Relaxed surfaces of Te2SiO8 (C2)

Miller indices refer to the conventional cell with roughly a = 21.8 Å, b = 4.9 Å, c = 5.2 Å, beta = 100.0°. A slab's termination, or an adsorbate's site, needn't be the most stable one. Unless it was free, the lattice is the bulk crystal's, which may come from another functional.

A (20-1) slab (48 O, 6 Si and 12 Te atoms), relaxed in r2SCAN with the first 26 atoms held:
66
Lattice="4.8614 0 0 2.4307 11.2083 0 0 0 28.931" pbc="T T F"
O 6.397 11.043 11.433
O 5.547 8.5 11.778
O 0.894 3.332 12.141
Te 4.859 10.213 12.233
O 1.704 0.749 12.595
Te 2.428 2.493 12.957
O 3.325 9.374 13.049
O 3.117 4.206 13.412
O 3.967 1.663 13.757
O 5.72 10.218 13.929
O 1.74 7.713 14.392
O 1.512 2.562 14.641
O 4.932 5.701 14.565
Te 2.41 9.456 14.74
Si 3.68 4.728 14.859
O 0.692 0 15.101
Si 6.111 6.481 15.343
Te 4.841 1.752 15.462
O 2.502 5.507 15.637
O 3.943 8.646 15.561
O 4.171 3.495 15.809
O 3.29 0.991 16.273
O 6.397 9.545 16.445
O 5.547 7.002 16.79
O 0.894 1.834 17.153
Te 4.859 8.715 17.245
O 1.087 4.773 6.782
O 1.937 2.08 7.048
Te 2.427 0.343 7.293
Te 2.391 4.159 7.865
O 3.215 10.848 7.981
O 3.128 5.854 8.42
O 4.004 3.202 8.71
O 3.278 0.549 8.953
O 6.555 9.25 9.361
O 1.554 4.019 9.593
O 5.046 7.176 9.554
Te 2.412 10.964 9.77
Si 3.743 6.274 9.863
O 0.723 1.481 10.009
Te 4.846 3.278 10.425
Si 6.17 7.993 10.354
O 3.954 10.13 10.523
O 2.622 7.121 10.668
O 4.186 5.024 10.803
O 3.309 2.481 11.261
O 4.125 10.469 17.606
O 3.3 7.901 17.949
Te 2.414 0.994 17.98
O 3.08 2.723 18.409
O 3.92 0.123 18.793
O 5.703 8.655 18.949
O 1.8 6.099 19.097
O 1.551 0.972 19.741
O 4.719 4.394 19.713
Te 2.461 7.839 19.677
Si 3.571 3.269 19.888
O 2.989 9.64 20.131
Si 1.228 5.074 20.193
Te 4.805 0.236 20.489
O 2.288 3.934 20.61
O 4.151 2.037 20.74
O 3.794 7.163 20.7
O 6.048 7.382 21.367
O 5.96 6.048 21.599
O 7.01 11.107 22.211

A (001) slab (64 O, 8 Si and 16 Te atoms), relaxed in r2SCAN with the first 26 atoms held:
88
Lattice="4.8614 0 0 0 21.8545 0 0 0 24.5406" pbc="T T F"
O 0.686 7.964 10.56
O 3.117 18.891 10.56
O 1.512 3.033 10.687
O 3.943 13.96 10.687
O 4.171 4.398 11.297
O 3.325 9.323 11.288
O 1.74 15.325 11.297
O 0.894 20.25 11.288
O 0.859 10.477 11.683
O 3.29 21.404 11.683
Te 4.841 2.69 11.788
Te 2.41 13.617 11.788
O 0.692 0.967 12.27
O 3.123 11.894 12.27
Te 2.41 10.172 12.753
Te 4.841 21.099 12.753
O 3.29 2.385 12.858
O 0.859 13.312 12.858
O 1.74 8.464 13.244
O 4.171 19.391 13.244
O 0.894 3.538 13.253
O 3.325 14.466 13.253
O 3.943 9.829 13.854
O 1.512 20.756 13.854
O 3.117 4.897 13.981
O 0.686 15.825 13.981
O 0.029 20.418 6.073
O 3.534 1.646 7.72
O 1.085 12.495 7.724
Te 2.401 9.251 7.753
Te 4.854 20.045 7.79
O 1.026 2.23 7.903
O 3.457 13.108 7.89
O 1.712 7.53 8.084
O 4.117 18.359 8.087
O 4.057 8.902 8.581
O 1.651 19.747 8.584
O 3.05 4.056 8.847
O 0.606 14.936 8.833
Te 2.447 2.243 9.093
Te 0.005 13.12 9.094
O 3.993 21.054 9.061
O 0.135 5.773 9.203
O 1.589 10.106 9.162
O 2.478 16.707 9.2
Si 1.281 6.828 9.544
O 1.702 0.375 9.601
Si 3.655 17.709 9.565
O 4.127 11.319 9.654
Si 3.704 5.074 9.899
Si 1.217 15.96 9.901
O 2.604 6.233 10.224
Te 4.846 9.712 10.238
Te 2.412 20.648 10.237
O 3.918 1.854 10.342
O 1.49 12.785 10.344
O 0.093 17.087 10.257
O 3.92 0.076 14.197
O 1.487 11.008 14.199
Te 2.416 3.149 14.303
O 0.173 6.628 14.316
Te 4.842 14.068 14.303
O 2.523 17.629 14.283
Si 1.273 7.787 14.642
Si 3.648 18.757 14.64
O 1.696 1.542 14.886
O 4.133 12.486 14.939
Si 3.712 6.033 14.997
Si 1.225 17.007 14.975
O 2.565 7.088 15.338
O 0.047 18.009 15.341
O 4.02 2.756 15.378
Te 0.016 10.619 15.448
Te 2.435 21.597 15.447
O 1.563 13.662 15.479
O 0.619 8.805 15.694
O 3.037 19.78 15.708
O 1.626 3.96 15.959
O 4.081 14.969 15.957
O 4.143 5.332 16.457
O 1.686 16.357 16.454
O 3.457 10.631 16.637
O 1.026 21.608 16.651
O 3.516 0.367 16.816
Te 4.832 3.611 16.788
O 1.103 11.215 16.82
Te 2.423 14.671 16.75
O 2.46 14.298 18.468

A (111) slab (64 O, 8 Si and 16 Te atoms), relaxed in r2SCAN with the first 32 atoms held:
88
Lattice="7.1408 0 0 0.1748 11.193 0 0 0 27.5668" pbc="T T F"
Si 0.86 3.446 11.771
O 2.864 10.523 11.827
O 6.738 2.481 12.046
O 4.056 8.038 11.965
Te 1.071 9.855 12.077
Te 4.656 9.865 12.068
O 5.059 0.476 12.205
O 6.429 9.187 12.342
O 4.974 5.47 12.386
O 0.535 6.541 12.773
Si 6.319 1.207 12.942
O 0.467 0.209 13.096
O 1.452 3.974 13.197
O 1.673 8.895 13.604
O 2.903 6.108 13.976
O 4.358 9.872 13.963
O 4.17 3.673 14.241
Te 1.118 5.501 14.276
Te 4.678 5.504 14.292
O 5.876 1.655 14.427
O 5.283 7.327 14.384
O 6.469 4.861 14.535
Si 4.691 2.442 15.187
O 6.695 9.519 15.243
O 0.747 7.034 15.381
O 3.429 1.477 15.462
Te 1.346 8.861 15.484
Te 4.902 8.851 15.493
O 1.924 10.665 15.621
O 1.665 4.466 15.803
O 3.119 8.183 15.759
O 4.366 5.537 16.189
O 2.662 8.069 6.771
O 3.718 0.61 7.072
O 5.91 6.977 7.118
Te 0.771 7.374 7.296
O 3.594 5.736 7.485
O 5.475 3.716 7.579
Te 4.207 7.525 7.636
O 4.861 9.293 7.595
O 0.365 9.134 7.919
O 6.162 0.299 8.221
Si 4.282 4.4 8.282
O 2.939 3.534 8.645
Te 4.412 10.958 8.551
O 1.325 1.459 8.669
Te 0.892 10.871 8.722
O 1.126 6.537 8.947
O 2.596 10.104 8.886
Si 2.554 2.236 9.488
O 3.811 7.626 9.45
O 3.794 1.209 9.75
O 4.795 5.049 9.753
O 4.991 9.965 10.148
O 6.208 7.137 10.517
O 0.491 10.865 10.547
O 0.323 4.687 10.827
Te 0.826 6.508 10.887
Te 4.423 6.482 10.886
O 1.407 8.358 10.912
O 1.994 2.64 10.957
O 2.613 5.881 11.114
Si 3.025 0.21 16.357
O 5.357 2.947 16.538
O 4.47 10.367 16.547
O 5.504 7.82 16.989
O 0.801 2.522 17.281
O 6.756 5.151 17.426
O 1.005 8.939 17.404
Te 1.307 4.339 17.689
O 3.113 3.798 17.825
Te 4.968 4.347 17.75
O 2.631 0.678 17.851
O 1.906 6.245 18.2
Si 1.302 1.449 18.385
O 0.261 0.226 18.631
Si 0.387 9.823 18.656
O 4.554 5.966 18.824
Te 5.296 7.673 18.85
O 5.958 9.464 18.983
O 5.42 3.41 19.189
O 3.592 8.288 19.393
O 1.096 3.752 19.588
O 1.587 2.397 19.723
O 6.87 7.006 19.663
Te 1.771 7.342 19.736
O 1.302 9.194 19.875
O 2.078 6.623 21.31

A (31-1) slab (64 O, 8 Si and 16 Te atoms), relaxed in r2SCAN with the first 32 atoms held:
88
Lattice="7.1408 0 0 0.6964 11.4477 0 0 0 27.4359" pbc="T T F"
O 2.689 5.788 11.413
O 0.968 0.834 11.538
O 0.467 7.25 11.907
O 1.277 3.516 12.032
Te 0.896 5.401 12.013
Te 4.481 5.404 12
O 5.876 9.205 12.112
Si 4.691 10.29 12.252
O 6.038 2.295 12.433
O 6.254 5.023 12.624
Te 0.672 1.999 13.047
Te 4.253 1.987 13.035
O 3.882 3.876 13.007
O 3.429 9.68 13.049
O 4.587 0.118 13.081
O 4.183 6.54 13.516
O 2.463 1.628 13.625
O 1.498 5.543 13.811
O 0.164 0.499 14.099
O 1.749 8.167 14.373
O 0.36 3.157 14.549
Si 3.009 9.193 14.528
O 6.52 7.021 14.754
O 4.799 2.067 14.878
O 4.299 8.484 15.247
Te 1.171 6.637 15.34
O 5.109 4.75 15.372
Te 4.727 6.635 15.353
O 2.567 10.439 15.452
Si 0.685 0.076 15.593
O 2.728 3.528 15.773
O 2.945 6.257 15.965
O 0.217 2.901 6.081
O 0.754 5.48 7.597
Te 0.322 3.613 7.683
O 0.657 9.98 7.676
O 5.529 4.453 7.757
O 7.77 11.412 7.881
O 2.323 3.378 7.986
O 4.998 10.996 8.212
O 4.507 2.195 8.651
Te 3.986 3.984 8.716
O 3.199 5.726 8.747
O 1.65 7.721 8.758
Si 1.598 6.121 8.864
Si 0.79 9.069 9.049
O 2.161 0.966 9.15
O 7.137 2.499 9.181
Te 3.996 0.564 9.636
Te 0.432 0.532 9.723
O 6.578 8.477 9.704
O 0.695 5.381 10.062
O 1.455 10.121 10.096
O 5.811 0.447 10.406
O 4.748 4.284 10.445
O 4.114 10.635 10.801
O 5.07 6.893 11.01
O 3.695 1.856 11.181
Si 6.291 7.964 11.202
O 1.284 1.359 16.416
Te 0.957 3.218 16.366
Te 4.508 3.204 16.365
O 0.613 5.13 16.394
O 7.281 10.935 16.429
O 0.776 7.754 16.84
O 6.319 2.946 16.991
O 5.27 6.843 17.225
O 4.031 1.786 17.479
O 5.635 9.417 17.715
O 4.104 4.469 17.775
Si 6.837 10.494 17.925
O 3.118 8.183 18.093
O 1.539 3.318 18.23
Te 1.349 7.888 18.605
O 1.017 9.761 18.63
O 5.711 0.282 18.838
Te 4.977 7.999 18.824
Si 4.469 1.331 19.054
O 1.854 6.051 19.097
O 6.589 4.928 19.21
Te 4.791 4.486 19.49
O 6.856 7.592 19.48
O 5.327 2.684 19.671
Te 1.266 4.338 19.798
O 4.507 6.328 19.816
O 3.208 0.939 19.851
O 4.585 8.938 20.284
O 3.203 4.151 20.438

A (100) slab (64 O, 8 Si and 16 Te atoms), relaxed in r2SCAN with the first 32 atoms held:
88
Lattice="4.8614 0 0 0 20.9219 0 0 0 24.9988" pbc="T T F"
O 4.171 0.322 10.681
O 3.117 2.823 10.676
O 4.171 5.553 10.681
O 3.117 8.053 10.676
O 4.171 10.783 10.681
O 3.117 13.284 10.676
O 4.171 16.014 10.681
O 3.117 18.514 10.676
Si 3.68 1.586 11.59
Si 3.68 6.817 11.59
Si 3.68 12.047 11.59
Si 3.68 17.277 11.59
O 0.071 2.146 12.439
O 0.071 7.377 12.439
O 0.071 12.607 12.439
O 0.071 17.838 12.439
O 2.502 1.064 12.56
O 2.502 6.294 12.56
O 2.502 11.525 12.56
O 2.502 16.755 12.56
Si 1.25 1.624 13.408
Si 1.25 6.854 13.408
Si 1.25 12.085 13.408
Si 1.25 17.315 13.408
O 0.686 0.387 14.323
O 1.74 2.888 14.317
O 0.686 5.618 14.323
O 1.74 8.118 14.317
O 0.686 10.848 14.323
O 1.74 13.349 14.317
O 0.686 16.079 14.323
O 1.74 18.579 14.317
O 1.012 15.236 7.244
O 1.036 20.374 7.239
O 1.341 3.275 7.269
O 1.106 4.668 7.298
O 1.224 13.856 7.26
O 1.232 18.998 7.271
O 3.555 9.556 8.045
O 3.941 1.656 8.225
O 3.883 17.381 8.234
O 4.222 6.8 8.254
O 3.865 12.246 8.26
O 3.393 14.814 8.324
O 3.435 19.984 8.323
O 3.487 4.277 8.372
Te 2.52 7.828 8.83
Te 0.029 0.101 8.941
Te 2.449 2.805 8.912
Te 4.758 10.623 8.937
Te 2.367 13.357 8.918
Te 4.857 15.831 8.935
Te 2.395 18.537 8.929
Te 0.141 5.244 9.019
O 1.499 11.656 9.053
O 1.567 1.16 9.311
O 0.994 9.194 9.403
O 1.492 16.922 9.376
O 1.646 6.258 9.598
O 0.98 3.724 9.809
O 0.963 14.359 9.79
O 0.994 19.577 9.793
O 3.938 7.168 15.186
O 3.576 9.743 15.414
O 3.417 15.151 15.415
O 3.358 20.415 15.381
O 4.036 2.236 15.542
O 4.217 12.714 15.536
O 4.199 18.008 15.64
O 3.3 4.756 15.722
Te 2.585 13.531 15.933
Te 2.427 3.139 16.005
Te 2.593 8.256 16.006
Te 2.527 18.785 15.959
Te 4.86 0.481 16.145
Te 0.067 5.822 16.098
Te 0.137 10.89 16.205
Te 0.122 16.137 16.204
O 0.9 4.174 16.711
O 1.57 6.763 16.702
O 1.306 9.362 16.78
O 1.953 11.992 16.767
O 1.255 14.562 16.792
O 1.877 17.247 16.784
O 1.251 19.863 16.811
O 1.774 1.723 16.969
O 3.743 7.825 17.672
O 3.947 6.429 17.769
